Relaxed surfaces of TlBa2Cr2F11 (I4/mmm)

Miller indices refer to the conventional cell with roughly a = 6.1 Å, c = 15.5 Å. A slab's termination, or an adsorbate's site, needn't be the most stable one. Unless it was free, the lattice is the bulk crystal's, which may come from another functional.

A (101) slab (8 Ba, 8 Cr, 44 F and 4 Tl atoms), relaxed in r2SCAN+U with the first 18 atoms held:
64
Lattice="8.7057 0 0 4.0199 11.1277 0 0 0 26.8325" pbc="T T F"
F 3.33 1.942 12.03
Ba 4.353 4.717 12.037
F 5.34 7.506 12.03
Ba 6.363 10.281 12.037
F 0.849 1.404 12.643
F 1.766 3.941 12.643
F 2.859 6.968 12.643
F 3.776 9.505 12.643
Tl 6.696 0.726 13.416
Tl 8.706 6.29 13.416
F 3.837 0.048 14.189
F 4.93 3.075 14.189
F 5.847 5.612 14.189
F 6.94 8.639 14.189
Ba 2.343 2.299 14.795
F 3.365 5.074 14.803
Ba 4.353 7.862 14.795
F 5.375 10.638 14.803
Tl 8.392 0.069 8.544
F 7.724 4.887 8.687
F 8.802 8.009 8.658
F 9.916 10.588 8.743
F 6.916 2.188 8.78
F 5.283 4.229 9.397
Ba 6.514 7.044 9.392
F 7.363 10.091 9.395
Ba 4.404 1.576 9.463
Cr 9.045 9.36 9.926
Cr 7.018 3.703 9.95
F 1.722 1.075 10.121
F 2.709 3.553 10.141
F 3.887 6.65 10.131
F 4.706 9.183 10.115
F 8.707 3.133 10.621
F 10.739 8.716 10.565
F 6.93 5.179 11.193
F 8.035 8.282 11.169
F 9.023 10.792 11.241
Cr 1.649 2.559 11.343
F 6.071 2.622 11.26
Cr 3.669 8.099 11.326
Cr 5.047 4.457 15.49
Cr 7.047 10.045 15.506
F 8.47 1.837 15.639
F 9.33 4.394 15.575
F 10.398 7.353 15.591
F 11.388 9.862 15.665
F 6.694 3.886 16.214
F 8.684 9.429 16.266
F 2.809 0.366 16.701
F 3.986 3.463 16.692
F 4.973 5.941 16.712
F 6.01 8.96 16.717
Cr 8.383 3.312 16.884
Cr 10.376 8.784 16.907
F 1.412 2.785 17.436
Ba 2.291 5.44 17.369
F 3.351 8.052 17.439
Ba 4.203 11.099 17.44
F 7.676 2.128 18.146
F 8.487 4.825 18.057
F 9.502 7.555 18.087
F 10.62 10.133 18.176
Tl 7.005 6.937 18.29

A (101) slab (4 Ba, 4 Cr, 22 F and 2 Tl atoms), relaxed in r2SCAN+U with the first 12 atoms held:
32
Lattice="5.9158 0 0 -2.9579 8.1878 0 0 0 26.0595" pbc="T T F"
F -1.349 4.755 11.189
F 1.349 4.755 11.189
Cr 2.958 0.696 11.342
Ba 0 2.491 12.037
F 2.958 2.473 12.03
F 1.609 0.321 12.643
F 4.307 0.321 12.643
Tl 2.958 6.051 13.416
F 1.349 3.592 14.189
F 4.567 3.592 14.189
F 0 1.441 14.803
Ba 2.958 1.423 14.795
F -1.433 5.716 8.729
F 1.433 5.716 8.729
Tl 2.958 7.855 8.667
F 0 3.537 9.309
Ba 2.958 3.642 9.513
Cr 0 5.328 9.952
F 1.626 1.294 10.058
F 4.29 1.294 10.058
F 0 7.142 10.541
F -1.366 7.261 15.411
F 1.366 7.261 15.411
Cr 0 3.199 15.541
F 0 4.954 16.168
F 1.334 2.534 16.672
F 4.582 2.534 16.672
Cr 0 6.754 16.757
F 2.958 0.405 17.223
Ba 0 0.205 17.418
F -1.379 6.492 17.977
F 1.379 6.492 17.977

A (103) slab (12 Ba, 12 Cr, 66 F and 6 Tl atoms), relaxed in r2SCAN+U:
96
Lattice="11.8315 0 0 -2.9579 11.7061 0 0 0 27.375" pbc="T T F"
F -0.402 4.648 8.299
F 1.221 7.165 8.532
F 4.617 7.469 8.589
F 7.22 7.461 8.55
F -1.425 7.297 8.677
F 2.697 9.636 8.887
F 8.872 9.723 8.915
Ba -0.038 9.65 8.999
Ba 5.933 9.907 8.994
F 7.191 0.106 9.223
F 10.478 0.288 9.339
F 1.462 0.209 9.371
Cr -0.108 6.112 9.394
Cr 5.935 6.394 9.375
F 4.37 0.202 9.457
Tl 9.66 3.027 9.69
Tl 2.855 2.468 10.196
F 4.61 5.329 10.2
F 7.269 5.33 10.17
Cr 2.867 10.975 10.231
Cr 8.899 11.061 10.255
F 1.26 5.215 10.419
F 10.383 5.364 10.588
Ba 2.84 7.466 10.715
F 0.031 7.503 10.797
F 5.975 7.504 10.839
Ba 8.878 7.582 10.851
F 4.247 9.834 10.986
F -1.625 9.939 11.135
F 7.514 10.003 11.11
F 1.561 9.904 11.178
F 5.984 0.51 11.684
F 0.066 0.644 11.664
F 4.565 2.794 12.388
F 7.264 2.837 12.449
F 10.516 2.89 12.395
F 1.381 2.866 12.47
Ba 5.935 5.189 12.671
F 2.977 5.223 12.75
F 8.78 5.216 12.823
Ba 0.018 5.289 12.812
F 4.333 7.402 13.14
Cr 5.929 1.683 13.167
Cr 0.003 1.751 13.199
F 1.644 7.435 13.231
F -1.655 7.406 13.26
F 7.482 7.424 13.271
Tl 0.054 10.021 13.707
Tl 5.896 10.012 13.779
F 4.567 0.715 14.097
F 10.47 0.787 14.113
F 7.271 0.749 14.154
F 1.337 0.783 14.152
Cr 3.016 6.498 14.16
Cr 8.824 6.481 14.244
F 5.89 2.906 14.645
Ba 8.863 2.981 14.632
Ba 2.987 2.946 14.711
F -0.035 2.965 14.67
F 4.374 5.383 14.942
F 1.671 5.414 15.02
F 7.467 5.373 15.035
F 10.191 5.374 15.023
F 3.078 7.74 15.582
F 8.866 7.71 15.673
F 1.632 10.028 16.248
F 7.528 10.045 16.332
F -1.606 10.05 16.3
F 4.328 10.068 16.332
F 2.993 0.803 16.535
F 8.893 0.776 16.499
Ba 0.082 0.734 16.635
Ba 5.837 0.722 16.611
F 1.61 2.978 17.045
F 4.342 3 17.059
Cr 2.965 8.904 17.096
F 7.538 2.936 17.16
F 10.195 2.95 17.184
Tl 5.747 5.456 17.241
Cr 8.896 8.918 17.153
Tl 0.183 5.575 17.281
F 1.53 7.948 17.873
Cr 8.87 1.874 17.974
F -1.497 8.019 17.99
F 4.376 7.973 17.963
F 7.485 7.994 18.023
Cr 2.975 2.065 18.097
Ba 5.931 10.049 18.427
Ba 0.022 10.2 18.393
F 2.907 10.159 18.511
F 8.893 10.214 18.532
F 1.657 0.837 18.76
F 4.301 0.85 18.77
F 7.57 0.785 18.765
F 10.167 0.805 18.791
F 2.962 3.278 19.435

A (102) slab (10 Ba, 10 Cr, 55 F and 5 Tl atoms), relaxed in r2SCAN+U with the first 30 atoms held:
80
Lattice="5.9158 0 0 0 19.3171 0 0 0 27.4907" pbc="T T F"
F 1.349 3.618 12.409
F 4.567 3.618 12.409
F 1.609 18.271 12.537
F 4.307 18.271 12.537
Ba 0 1.206 12.576
F 2.958 1.19 12.564
F 0 6.035 12.576
Ba 0 10.864 12.576
F 2.958 10.88 12.588
F 1.609 13.117 12.615
F 4.307 13.117 12.615
Tl 0 15.694 12.576
F 1.349 8.453 12.743
F 4.567 8.453 12.743
Cr 0 7.531 13.736
Cr 2.958 12.386 13.755
F 1.609 11.465 14.748
F 4.307 11.465 14.748
Tl 2.958 4.224 14.914
F 1.349 6.8 14.876
F 4.567 6.8 14.876
F 0 9.037 14.902
Ba 2.958 9.053 14.914
F 2.958 13.882 14.914
F 0 18.727 14.927
Ba 2.958 18.711 14.914
F 1.349 1.647 14.953
F 4.567 1.647 14.953
F 1.609 16.3 15.081
F 4.307 16.3 15.081
F 0 9.489 8.049
F 2.958 14.399 7.996
F 1.519 16.659 8.019
F 4.397 16.659 8.019
F 1.326 12.019 8.127
F 4.59 12.019 8.127
Ba 0 14.316 8.101
Tl 0 18.699 8.456
Cr 0 10.985 9.057
Cr 2.958 15.95 9.068
F 1.609 15.072 10.111
F 4.307 15.072 10.111
Ba 2.958 12.552 10.199
F 2.958 17.52 10.188
F 0 2.972 10.286
F 1.414 5.249 10.329
F 4.502 5.249 10.329
F 1.368 10.332 10.284
F 4.547 10.332 10.284
F 0 12.581 10.27
F 1.618 0.592 10.379
F 4.297 0.592 10.379
Ba 2.958 3.166 10.41
Tl 2.958 8.075 10.384
Cr 0 4.553 11.367
Cr 2.958 18.994 11.402
Cr 0 0.91 16.116
Cr 2.958 15.369 16.116
Tl 0 12.351 16.802
F 1.324 19.224 17.039
F 4.591 19.224 17.039
F 1.524 14.615 17.123
F 4.391 14.615 17.123
Ba 0 16.894 17.131
F 2.958 7.287 17.197
F 2.958 16.881 17.235
F 0 2.396 17.29
Ba 0 7.176 17.276
F 1.361 4.835 17.388
F 4.555 4.835 17.388
F 1.632 9.551 17.362
F 4.284 9.551 17.362
Cr 2.958 8.688 18.393
Cr 0 3.907 18.462
F 1.652 7.837 19.41
F 4.264 7.837 19.41
Ba 2.958 5.239 19.492
F 0 5.533 19.475
F 1.379 3.276 19.553
F 4.536 3.276 19.553

A (112) slab (6 Ba, 6 Cr, 33 F and 3 Tl atoms), relaxed in r2SCAN+U:
48
Lattice="8.3662 0 0 0 8.7057 0 0 0 26.7865" pbc="T T F"
F 0 3.345 8.144
F 4.183 1.772 8.501
F 1.88 4.991 8.938
F 6.486 4.991 8.938
Cr 0 4.995 9.014
F 0 0.771 9.098
F 0 6.816 9.506
Ba 2.117 2.352 9.658
Ba 6.249 2.352 9.658
Tl 4.183 6.558 10.044
F 0 4.113 10.625
Cr 0 8.362 10.629
F 1.912 8.457 10.691
F 6.454 8.457 10.691
F 4.183 3.894 10.754
F 4.183 1.36 11.552
F 0 1.245 11.679
F 0 7.428 12.293
F 2.282 2.918 12.401
F 6.085 2.918 12.401
Cr 4.183 3.028 12.462
F 4.183 7.361 12.701
Ba 2.061 0.334 13.395
Ba 6.305 0.334 13.395
Tl 0 4.686 13.397
F 4.183 4.686 13.397
F 4.183 2.01 14.088
Cr 4.183 6.345 14.329
F 2.282 6.455 14.389
F 6.085 6.455 14.389
F 0 1.947 14.496
F 0 8.13 15.11
F 4.183 8.013 15.238
F 4.183 5.481 16.038
F 1.912 0.917 16.099
F 6.454 0.917 16.099
Cr 0 1.013 16.161
F 0 5.263 16.165
Tl 4.183 2.816 16.746
Ba 2.117 7.023 17.133
Ba 6.249 7.023 17.133
F 0 2.559 17.281
F 0 8.604 17.692
Cr 0 4.38 17.776
F 1.88 4.383 17.852
F 6.486 4.383 17.852
F 4.183 7.607 18.288
F 0 6.029 18.647
